Relaxed structures from a DFT study of an O vacancy near the interface of amorphous HfO2 on amorphous InGaZnO4

They can include metastable forms and reference structures, such as a clean host or a free molecule. Learned potentials proposed many of the starting structures, and made any amorphous part.

A periodic cell (Ga20Hf40In20O159Zn20), relaxed in HSE06:
259
Lattice="11 0 0 0 11 0 0 0 26.3517" pbc="T T T"
O 7.911 1.219 0.036
O 6.072 8.454 0.118
In 1.73 9.351 0.258
O 4.325 5.745 0.446
O 5.21 0.094 0.465
Ga 0.83 4.348 0.69
O 3.445 8.309 0.66
O 10.393 5.636 0.868
Zn 5.188 2.006 1.005
In 9.643 2.092 0.962
O 0.197 7.99 1.143
O 7.251 5.411 1.486
Zn 6.95 7.407 1.502
O 7.709 9.884 1.468
In 4.879 9.574 1.81
In 1.883 1.046 1.913
O 0.697 2.823 1.942
In 9.695 9.502 1.887
O 0.731 10.309 1.872
O 1.822 5.359 1.975
Zn 7.267 0.65 2.067
O 3.619 2.172 2.207
Ga 9.003 5.529 2.215
In 3.609 6.645 2.191
O 8.733 7.455 2.317
O 6.527 2.444 2.404
Ga 0.65 6.772 2.472
Zn 6.125 4.301 2.586
O 9.214 0.951 2.728
O 9.228 3.707 2.657
O 5.366 7.734 2.748
O 3.224 10.457 2.806
Zn 2.969 3.826 2.877
O 1.986 7.84 3.108
O 4.537 4.926 3.419
O 5.874 10.844 3.398
O 10.464 5.947 3.633
Ga 1.662 9.639 3.572
Zn 4.255 0.945 3.71
Zn 8.104 2.512 3.825
In 0.098 3.855 3.791
O 10.251 9.293 3.937
O 1.22 0.597 4.103
O 7.658 5.936 4.501
In 9.082 7.587 4.528
In 10.184 0.372 4.616
O 2.003 4.023 4.554
In 5.784 7.118 4.698
O 3.673 6.818 4.94
Ga 6.833 10.342 4.864
O 7.241 8.599 4.989
O 10.244 2.629 5.201
O 6.856 3.159 5.174
O 8.185 0.583 5.285
O 3.741 1.7 5.404
O 2.081 9.429 5.418
In 3.637 4.82 5.546
Ga 7.262 4.775 5.882
In 2.022 0.603 6.097
Zn 5.435 2.111 6.103
Ga 2.999 8.007 6.124
O 5.954 0.049 6.338
O 5.636 5.583 6.285
O 9.894 7.484 6.467
O 10.972 10.722 6.507
O 4.728 8.446 6.745
Zn 0.369 8.773 6.766
Ga 10.634 3.034 6.953
Ga 7.736 0.948 7.099
O 0.059 4.75 7.435
O 8.31 4.884 7.409
O 1.797 7.412 7.359
Ga 4.862 10.113 7.49
O 0.997 1.904 7.609
O 3.285 4.501 7.561
Ga 9.743 6.074 7.591
Zn 5.552 6.937 7.716
O 3.125 10.698 7.713
O 6.458 2.18 7.764
O 9.191 2.151 7.772
Zn 1.734 5.599 8.083
O 8.449 10.579 8.11
In 10.389 0.366 8.442
O 7.171 7.272 8.7
O 0.582 9.513 8.845
In 7.792 3.434 8.933
O 5.732 10.376 9.06
Zn 2.025 2.245 9.168
Ga 4.196 4.52 9.255
O 4.501 6.417 9.256
O 10.23 6.652 9.334
In 7.546 9.177 9.284
Ga 2.358 9.983 9.262
Zn 5.506 1.369 9.464
O 3.925 2.675 9.555
O 6.099 4.466 9.998
O 3.615 8.886 10.011
O 2.383 5.386 10.104
Ga 10.883 8.307 10.071
O 2.146 0.455 10.286
O 7.175 1.949 10.321
O 10.091 0.893 10.403
In 6.314 6.58 10.547
Ga 3.145 7.119 10.541
O 9.003 3.946 10.612
O 9.264 8.999 10.611
Ga 9.608 5.673 10.786
O 1.347 2.74 10.951
O 1.377 7.884 11.072
O 6.471 8.757 11.101
Ga 4.902 9.824 11.099
O 5.021 0.652 11.301
In 8.335 0.669 11.391
Zn 0.643 0.607 11.562
In 3.378 1.835 11.572
Ga 1.693 4.397 11.627
O 8.159 6.415 11.616
Zn 6.773 3.347 11.71
O 10.989 5.201 11.903
O 4.532 6.719 11.866
O 3.475 3.909 12.15
In 9.864 3.239 12.477
In 8.574 8.437 12.546
O 0.295 9.955 12.581
O 4.226 9.407 12.786
O 7.942 2.169 12.917
Ga 4.449 5.215 12.888
Ga 1.044 8.324 12.955
O 8.109 10.502 13.035
O 10.781 1.567 13.201
O 6.169 4.52 13.151
O 2.65 1.024 13.332
O 10.381 7.482 13.347
O 2.001 6.706 13.451
Zn 5.522 8.259 13.491
O 1.164 3.919 13.592
Zn 7.744 5.789 13.701
O 7.222 7.628 13.834
O 9.389 4.61 13.99
Zn 10.276 10.727 13.963
Hf 0.224 5.73 14.122
Zn 3.273 10.325 14.15
Hf 1.436 2.127 14.467
Hf 7.442 0.985 14.651
O 4.25 5.523 14.713
O 1.843 8.862 14.747
O 5.672 2.273 15.096
Hf 2.981 7.147 15.265
O 4.71 8.213 15.324
Hf 5.661 4.25 15.409
O 8.984 10.909 15.413
O 0.674 0.323 15.534
O 8.456 2.37 15.744
O 7.34 5.199 15.655
O 6.101 10.847 15.732
O 2.886 2.626 15.848
O 1.642 5.673 15.822
O 0.12 2.8 15.942
O 10.201 6.029 15.903
O 3.369 10.739 16.062
Hf 9.179 4.293 16.19
Hf 4.53 1.274 16.534
Hf 10.024 1.176 16.599
Hf 1.312 9.735 16.714
Hf 5.822 9.057 16.775
O 7.511 8.098 16.936
O 2.397 7.862 17.137
O 10.802 8.275 17.139
O 5.394 4.302 17.348
Hf 0.592 6.418 17.436
Hf 1.758 3.358 17.474
O 10.871 4.349 17.647
O 10.46 10.615 17.849
O 5.088 7.426 17.917
O 8.3 4.651 17.953
O 5.85 1.484 18.054
Hf 9.039 8.784 18.14
Hf 6.726 6.126 18.173
O 9.341 2.006 18.329
O 3.473 2.295 18.261
O 2.25 10.264 18.352
O 2.092 5.159 18.542
O 5.099 9.938 18.527
O 1.037 1.97 18.636
O 7.964 10.432 18.598
Hf 3.538 8.513 19.022
Hf 5.217 3.225 19.166
O 8.11 7.21 19.196
Hf 9.806 3.82 19.305
O 10.582 6.131 19.316
Hf 9.638 0.452 19.661
Hf 2.561 0.852 19.667
O 5.815 5.312 19.708
O 1.662 7.78 19.691
Hf 6.301 0.262 19.763
O 9.97 8.919 19.987
O 6.84 2.53 20.184
O 4.553 1.288 20.37
Hf 1.376 5.778 20.365
O 8.604 4.808 20.53
O 0.483 0.192 20.616
O 2.991 9.939 20.613
O 0.423 4.035 20.698
O 4.256 7.608 20.666
O 9.641 2.254 20.812
O 4.153 3.838 20.796
Hf 9.256 6.722 20.892
O 8.098 0.187 20.956
Hf 0.783 9.134 21.038
O 2.266 1.998 21.362
O 5.989 9.921 21.442
Hf 4.674 5.718 21.595
O 0.169 7.03 21.743
Hf 0.38 2.244 21.849
Hf 7.567 3.535 21.766
O 7.91 7.83 21.877
O 2.551 5.928 21.973
Hf 4.191 9.231 22.246
Hf 4.105 2.343 22.318
O 6.514 5.194 22.282
Hf 7.898 9.778 22.41
O 2.082 8.704 22.593
O 10.089 9.545 22.573
O 4.049 0.23 22.834
O 6.141 2.435 22.848
O 8.958 5.629 22.825
O 5.099 7.373 23.083
O 4.152 4.292 23.235
O 0.569 0.842 23.442
O 8.642 2.928 23.42
Hf 1.566 6.974 23.429
O 0.374 3.409 23.495
Hf 7.22 6.721 23.55
O 8.507 0.044 24.043
O 7.205 8.762 24.117
O 3.172 2.081 24.247
Hf 9.708 4.501 24.302
Hf 10.4 10.418 24.37
O 3.989 9.278 24.489
O 6.117 0.343 24.571
Hf 7.166 2.087 24.631
O 0.137 6.043 24.578
O 2.985 6.374 24.684
Hf 4.111 0.251 24.858
O 5.918 5.854 24.942
O 0.648 8.654 24.904
Hf 1.171 2.088 24.973
Hf 4.013 4.407 25.201
O 8.545 6.427 25.207
Hf 4.609 7.442 25.324
O 5.456 2.969 25.681
Hf 10.206 7.313 25.845
Hf 7.303 10.062 25.756
O 10.826 0.804 25.931
O 10.616 3.365 25.908
O 9.322 9.244 25.879
O 2.206 3.728 25.96
Zn 7.329 4.69 25.97
O 2.396 0.386 26.135

A periodic cell (Ga20Hf40In20O159Zn20), relaxed in HSE06:
259
Lattice="11 0 0 0 11 0 0 0 26.3517" pbc="T T T"
O 6.067 8.41 0.112
In 1.687 9.385 0.236
O 5.218 0.059 0.419
O 4.345 5.714 0.404
O 3.417 8.304 0.637
In 8.642 2.96 0.741
Ga 0.797 4.295 0.724
O 10.354 5.628 0.933
Zn 5.213 1.974 0.994
O 0.175 8.027 1.135
O 7.737 9.818 1.449
O 7.204 5.551 1.731
Zn 7.006 7.61 1.651
In 4.79 9.599 1.79
O 1.844 5.441 1.897
In 9.741 9.65 1.94
O 0.764 10.332 1.901
In 1.872 1.084 1.962
Zn 7.348 0.598 2.084
O 6.766 2.515 2.139
O 0.95 2.969 2.1
O 3.7 2.153 2.226
In 3.644 6.624 2.177
Ga 8.995 5.642 2.381
O 8.802 7.561 2.413
Ga 0.676 6.804 2.455
O 9.22 3.775 2.73
O 5.341 7.81 2.783
O 9.171 0.843 2.877
Zn 2.899 3.803 2.854
Zn 6.199 4.229 2.852
O 3.213 10.467 2.864
O 2.011 7.856 3.115
O 4.507 4.894 3.419
O 5.905 10.927 3.389
Ga 1.629 9.627 3.61
Zn 4.234 0.94 3.744
O 10.511 5.995 3.677
In 0.121 3.9 3.834
Zn 8.288 2.42 3.939
O 10.41 9.303 3.985
O 1.237 0.642 4.149
O 7.726 6.026 4.541
O 2.014 4.077 4.598
In 9.156 7.673 4.588
In 10.211 0.368 4.671
In 5.822 7.21 4.732
O 3.722 6.853 4.946
Ga 6.852 10.428 4.867
O 6.806 3.271 4.975
O 7.293 8.69 4.983
O 10.197 2.687 5.223
O 8.197 0.651 5.375
O 3.761 1.737 5.424
In 3.674 4.846 5.521
O 2.096 9.449 5.457
Ga 7.295 4.81 5.857
In 2.048 0.636 6.118
Zn 5.472 2.158 6.066
Ga 3.029 8.023 6.129
O 5.951 0.09 6.348
O 5.679 5.617 6.274
O 9.921 7.533 6.528
O 10.989 10.745 6.553
O 4.77 8.467 6.747
Zn 0.422 8.799 6.805
Ga 10.633 3.062 6.977
Ga 7.74 0.961 7.171
O 8.341 4.882 7.386
O 1.845 7.43 7.384
O 0.076 4.775 7.454
Ga 4.875 10.136 7.495
O 1.01 1.939 7.613
O 3.333 4.53 7.552
Ga 9.759 6.094 7.611
O 6.482 2.255 7.72
Zn 5.568 6.941 7.725
O 3.14 10.719 7.731
O 9.211 2.171 7.819
Zn 1.768 5.605 8.065
O 8.463 10.599 8.163
In 10.409 0.389 8.475
O 7.193 7.269 8.707
In 7.802 3.468 8.94
O 0.596 9.523 8.869
O 5.752 10.406 9.059
Zn 2.032 2.261 9.177
Ga 4.21 4.532 9.252
O 4.521 6.433 9.267
In 7.556 9.174 9.296
Ga 2.373 9.992 9.274
O 10.235 6.663 9.355
Zn 5.504 1.391 9.465
O 3.936 2.684 9.555
O 6.109 4.475 10.003
O 3.632 8.896 10.015
O 2.406 5.391 10.105
Ga 10.893 8.315 10.09
O 2.152 0.465 10.294
O 7.184 1.953 10.298
O 10.103 0.907 10.433
Ga 3.157 7.128 10.544
O 9.002 3.958 10.624
In 6.323 6.587 10.558
O 9.272 9.005 10.627
Ga 9.614 5.682 10.803
O 1.351 2.751 10.953
O 1.392 7.885 11.082
O 6.474 8.763 11.101
Ga 4.912 9.838 11.106
O 5.034 0.666 11.309
In 8.33 0.668 11.386
Zn 0.658 0.591 11.582
In 3.382 1.841 11.578
Ga 1.703 4.407 11.627
O 8.162 6.423 11.627
Zn 6.787 3.346 11.709
O 10.998 5.203 11.907
O 4.54 6.724 11.878
O 3.479 3.908 12.156
In 9.878 3.229 12.471
In 8.582 8.439 12.561
O 0.289 9.938 12.585
O 4.232 9.412 12.783
O 7.946 2.165 12.91
Ga 4.457 5.212 12.888
Ga 1.047 8.31 12.963
O 8.105 10.503 13.034
O 6.175 4.518 13.149
O 10.78 1.554 13.204
O 2.638 1.006 13.32
O 10.383 7.471 13.354
O 2.002 6.685 13.453
Zn 5.518 8.249 13.484
O 1.16 3.905 13.587
Zn 7.747 5.788 13.707
O 7.221 7.626 13.836
O 9.387 4.598 13.986
Zn 10.276 10.72 13.967
Hf 0.221 5.714 14.127
Zn 3.273 10.312 14.149
Hf 1.433 2.115 14.461
Hf 7.445 0.971 14.648
O 4.249 5.505 14.714
O 1.844 8.844 14.742
O 5.675 2.259 15.079
Hf 2.979 7.12 15.264
O 4.697 8.197 15.31
Hf 5.662 4.233 15.403
O 8.988 10.9 15.417
O 0.672 0.309 15.537
O 7.336 5.19 15.657
O 6.099 10.832 15.718
O 8.457 2.355 15.751
O 2.887 2.618 15.831
O 1.635 5.646 15.825
O 0.116 2.79 15.927
O 10.196 6.015 15.905
O 3.369 10.724 16.055
Hf 9.175 4.28 16.188
Hf 4.524 1.264 16.515
Hf 10.029 1.167 16.609
Hf 1.296 9.705 16.699
Hf 5.805 9.043 16.762
O 7.497 8.096 16.909
O 2.389 7.834 17.127
O 10.796 8.254 17.125
O 5.385 4.275 17.339
Hf 0.591 6.398 17.443
Hf 1.748 3.341 17.456
O 10.858 4.324 17.642
O 5.076 7.399 17.901
O 10.427 10.59 17.852
O 5.83 1.455 18.039
O 8.288 4.629 17.95
Hf 9.023 8.764 18.113
O 3.458 2.276 18.245
Hf 6.706 6.099 18.168
O 9.334 1.995 18.344
O 2.232 10.222 18.334
O 2.086 5.132 18.535
O 5.079 9.906 18.52
O 1.025 1.916 18.573
O 7.944 10.408 18.596
Hf 3.518 8.476 19.011
Hf 5.193 3.201 19.156
O 8.101 7.18 19.161
Hf 9.781 3.824 19.307
O 10.569 6.082 19.312
Hf 2.54 0.817 19.63
Hf 9.59 0.44 19.654
O 5.797 5.284 19.704
O 1.639 7.735 19.665
Hf 6.267 0.231 19.751
O 9.956 8.836 19.959
O 6.821 2.501 20.153
O 4.525 1.253 20.347
Hf 1.377 5.743 20.368
O 8.579 4.796 20.543
O 0.441 0.172 20.582
O 2.967 9.902 20.59
O 0.418 3.995 20.666
O 4.233 7.566 20.655
O 4.129 3.808 20.787
O 8.061 0.161 20.949
O 9.572 2.258 20.858
Hf 9.259 6.718 20.872
Hf 0.749 9.105 21.02
O 2.241 1.963 21.314
O 5.957 9.883 21.423
Hf 4.663 5.681 21.598
Hf 7.552 3.478 21.745
O 0.179 6.987 21.736
Hf 0.361 2.203 21.822
O 7.856 7.78 21.825
O 2.547 5.897 21.976
Hf 4.162 9.191 22.229
Hf 4.055 2.292 22.299
O 6.514 5.132 22.285
Hf 7.862 9.727 22.377
O 10.075 9.476 22.491
O 2.058 8.682 22.574
O 3.99 0.18 22.809
O 6.099 2.331 22.765
O 9.016 5.653 22.821
O 5.09 7.316 23.076
O 4.135 4.233 23.232
O 0.501 0.829 23.372
Hf 1.556 6.964 23.435
O 0.318 3.389 23.465
Hf 7.243 6.671 23.515
O 8.474 3.038 23.564
O 8.479 10.991 23.982
O 7.21 8.68 24.09
O 3.106 2.015 24.216
Hf 9.795 4.485 24.279
Hf 10.373 10.343 24.326
O 6.071 0.203 24.469
O 3.946 9.223 24.47
Hf 7.02 1.95 24.581
O 0.155 6.012 24.615
O 2.988 6.316 24.663
Hf 4.068 0.199 24.841
O 5.952 5.816 24.923
O 0.639 8.58 24.885
Hf 1.106 1.97 25.002
Hf 3.93 4.359 25.19
O 8.554 6.233 25.224
Hf 4.61 7.405 25.318
O 5.427 2.887 25.596
Hf 7.298 9.996 25.736
O 10.96 0.54 25.826
O 9.267 9.138 25.793
O 10.595 3.279 25.939
Hf 10.187 7.28 25.88
O 2.163 3.67 25.952
O 2.455 0.397 26.194
Zn 7.167 4.969 26.192
O 7.826 1.089 26.302

A periodic cell (Ga20Hf40In20O159Zn20, charge +1, net moment 1 μB), relaxed in HSE06:
259
Lattice="11 0 0 0 11 0 0 0 26.3517" pbc="T T T"
O 7.867 1.327 0.033
Zn 6.334 4.922 0.138
O 6.064 8.392 0.121
In 1.726 9.272 0.265
O 5.138 0.088 0.418
O 4.397 5.566 0.404
O 3.453 8.21 0.608
Ga 0.748 4.321 0.703
O 10.368 5.612 0.92
Zn 5.245 2.006 1.007
In 9.637 2.048 1.017
O 0.202 7.94 1.109
O 7.699 9.887 1.431
Zn 6.962 7.475 1.64
O 7.184 5.379 1.739
In 4.832 9.553 1.787
O 0.729 10.268 1.832
In 1.861 1.01 1.941
O 0.646 2.772 1.887
O 1.834 5.316 1.935
In 9.699 9.519 1.91
Zn 7.286 0.631 2.132
O 3.608 2.144 2.132
In 3.643 6.561 2.182
Ga 8.99 5.501 2.275
O 8.769 7.465 2.281
O 6.55 2.392 2.401
Ga 0.66 6.728 2.456
O 9.269 0.796 2.7
O 9.223 3.645 2.676
O 5.338 7.736 2.761
O 3.194 10.425 2.773
Zn 2.992 3.772 2.893
Zn 6.246 4.161 3.096
O 2.004 7.805 3.054
O 4.508 4.904 3.438
O 5.848 10.799 3.371
O 10.456 5.926 3.631
Ga 1.638 9.582 3.575
Zn 4.246 0.919 3.679
In 0.105 3.831 3.799
O 10.332 9.246 3.935
Zn 8.246 2.452 4
O 1.214 0.585 4.08
O 1.995 3.984 4.544
O 7.669 5.981 4.518
In 10.201 0.311 4.643
In 9.116 7.585 4.556
In 5.765 7.197 4.757
O 3.656 6.822 4.949
O 7.283 8.645 4.943
Ga 6.821 10.374 4.855
O 6.776 3.31 5.028
O 8.169 0.663 5.242
O 10.181 2.622 5.192
O 3.742 1.679 5.361
O 2.084 9.421 5.408
In 3.628 4.823 5.558
Ga 7.265 4.845 5.921
In 2.031 0.601 6.09
Zn 5.403 2.171 6.09
Ga 3.001 8.011 6.141
O 5.968 0.082 6.332
O 5.643 5.641 6.306
O 9.91 7.494 6.491
O 10.98 10.714 6.514
O 4.758 8.468 6.709
Zn 0.384 8.771 6.812
Ga 10.627 3.037 6.953
Ga 7.724 0.959 7.109
O 0.072 4.753 7.422
O 8.329 4.889 7.421
O 1.82 7.43 7.4
Ga 4.871 10.134 7.48
O 0.993 1.907 7.599
O 3.288 4.506 7.579
Ga 9.765 6.079 7.608
O 6.467 2.242 7.707
Zn 5.546 6.97 7.748
O 3.128 10.692 7.704
O 9.187 2.156 7.774
Zn 1.741 5.604 8.102
O 8.458 10.576 8.072
In 10.388 0.378 8.453
O 7.181 7.286 8.712
In 7.795 3.45 8.941
O 0.583 9.525 8.856
O 5.745 10.403 9.046
Zn 2.023 2.253 9.165
Ga 4.2 4.526 9.27
O 4.507 6.429 9.278
In 7.558 9.194 9.286
Ga 2.365 9.988 9.263
O 10.248 6.653 9.35
Zn 5.497 1.384 9.458
O 3.928 2.675 9.556
O 6.099 4.474 10.026
O 3.63 8.895 10.007
O 2.394 5.396 10.126
Ga 10.891 8.314 10.082
O 2.15 0.46 10.288
O 7.17 1.953 10.3
O 10.076 0.906 10.416
O 8.993 3.956 10.63
In 6.327 6.592 10.555
Ga 3.153 7.133 10.554
O 9.271 9.011 10.62
Ga 9.613 5.68 10.799
O 1.348 2.741 10.959
O 1.388 7.899 11.084
O 6.48 8.778 11.11
Ga 4.905 9.838 11.099
O 5.038 0.661 11.311
In 8.308 0.665 11.387
Zn 0.637 0.612 11.557
In 3.382 1.832 11.571
Ga 1.7 4.398 11.633
O 8.166 6.425 11.633
Zn 6.775 3.358 11.706
O 10.99 5.198 11.919
O 4.549 6.732 11.891
O 3.486 3.905 12.155
In 9.857 3.239 12.475
In 8.575 8.446 12.55
O 0.311 9.974 12.601
O 4.214 9.406 12.774
O 7.931 2.173 12.92
Ga 4.461 5.209 12.885
Ga 1.048 8.336 12.957
O 8.149 10.519 13.062
O 10.778 1.578 13.22
O 6.186 4.527 13.176
O 2.663 1.032 13.344
O 10.387 7.489 13.352
Zn 5.51 8.232 13.444
O 2.003 6.711 13.459
O 1.178 3.929 13.604
Zn 7.758 5.811 13.706
O 7.221 7.644 13.843
O 9.387 4.612 14.006
Zn 10.243 10.738 13.952
Hf 0.227 5.736 14.117
Zn 3.28 10.327 14.137
Hf 1.433 2.132 14.456
Hf 7.457 1.002 14.659
O 4.25 5.513 14.715
O 1.851 8.863 14.755
O 5.688 2.284 15.098
Hf 2.991 7.135 15.254
O 4.713 8.207 15.299
Hf 5.682 4.262 15.393
O 8.989 10.924 15.449
O 0.672 0.33 15.559
O 7.345 5.239 15.696
O 6.101 10.861 15.723
O 8.47 2.384 15.77
O 2.89 2.62 15.847
O 1.651 5.666 15.835
O 10.213 6.045 15.911
O 0.135 2.806 15.957
O 3.382 10.727 16.06
Hf 9.191 4.309 16.191
Hf 4.53 1.279 16.512
Hf 10.036 1.186 16.623
Hf 5.818 9.066 16.732
Hf 1.33 9.733 16.683
O 7.52 8.137 16.909
O 2.415 7.856 17.133
O 10.818 8.289 17.14
O 5.402 4.316 17.341
Hf 0.608 6.426 17.432
Hf 1.76 3.363 17.457
O 10.874 4.357 17.654
O 5.098 7.431 17.892
O 10.43 10.624 17.892
O 5.849 1.484 18.044
O 8.312 4.652 17.967
Hf 6.737 6.13 18.128
Hf 9.045 8.805 18.11
O 3.482 2.298 18.252
O 2.245 10.258 18.343
O 9.358 2.024 18.381
O 2.109 5.154 18.543
O 5.097 9.937 18.514
O 1.052 1.966 18.631
O 7.961 10.441 18.626
Hf 3.547 8.506 18.976
Hf 5.225 3.241 19.132
O 8.13 7.213 19.146
Hf 9.796 3.859 19.315
O 10.603 6.108 19.332
Hf 2.567 0.857 19.625
Hf 6.283 0.259 19.738
Hf 9.595 0.469 19.677
O 5.826 5.335 19.691
O 1.672 7.764 19.668
O 9.978 8.862 19.991
O 6.839 2.537 20.16
O 4.55 1.274 20.363
Hf 1.4 5.755 20.358
O 8.596 4.833 20.55
O 0.439 0.211 20.632
O 4.261 7.615 20.637
O 2.965 9.93 20.594
O 0.443 4.008 20.697
O 4.165 3.836 20.767
Hf 9.278 6.782 20.85
O 9.563 2.304 20.92
O 8.067 0.189 20.979
Hf 0.813 9.124 20.986
O 2.281 1.978 21.348
O 5.959 9.926 21.448
Hf 4.716 5.726 21.549
Hf 7.59 3.494 21.739
O 0.216 7.053 21.744
Hf 0.395 2.207 21.814
O 7.861 7.827 21.835
O 2.584 5.942 21.964
Hf 4.177 9.218 22.202
Hf 4.119 2.315 22.274
O 6.554 5.161 22.282
Hf 7.859 9.76 22.404
O 2.07 8.736 22.587
O 10.016 9.545 22.577
O 3.966 0.229 22.841
O 6.146 2.337 22.783
O 9.082 5.734 22.766
O 5.082 7.357 23.048
O 4.169 4.263 23.175
O 0.554 0.828 23.445
Hf 1.59 7.004 23.401
O 0.398 3.391 23.462
Hf 7.311 6.66 23.521
O 8.458 3.156 23.662
O 8.456 0.061 24.06
O 7.249 8.678 24.135
Hf 9.862 4.576 24.21
O 3.266 2.157 24.344
Hf 10.374 10.377 24.36
O 6.065 0.232 24.528
O 3.964 9.225 24.454
Hf 7.098 1.925 24.591
O 0.216 6.071 24.62
O 3 6.281 24.674
Hf 4.037 0.195 24.853
O 5.973 5.907 24.882
O 0.613 8.645 24.893
Hf 1.101 2.031 25.004
Hf 3.838 4.303 25.088
O 8.617 6.103 25.199
Hf 4.617 7.418 25.238
O 5.654 3.125 25.696
O 9.275 9.174 25.845
Hf 7.272 9.976 25.758
O 10.746 0.791 25.918
O 10.459 3.377 25.875
O 2.057 3.72 25.896
Hf 10.157 7.273 25.872
O 2.31 0.346 26.053
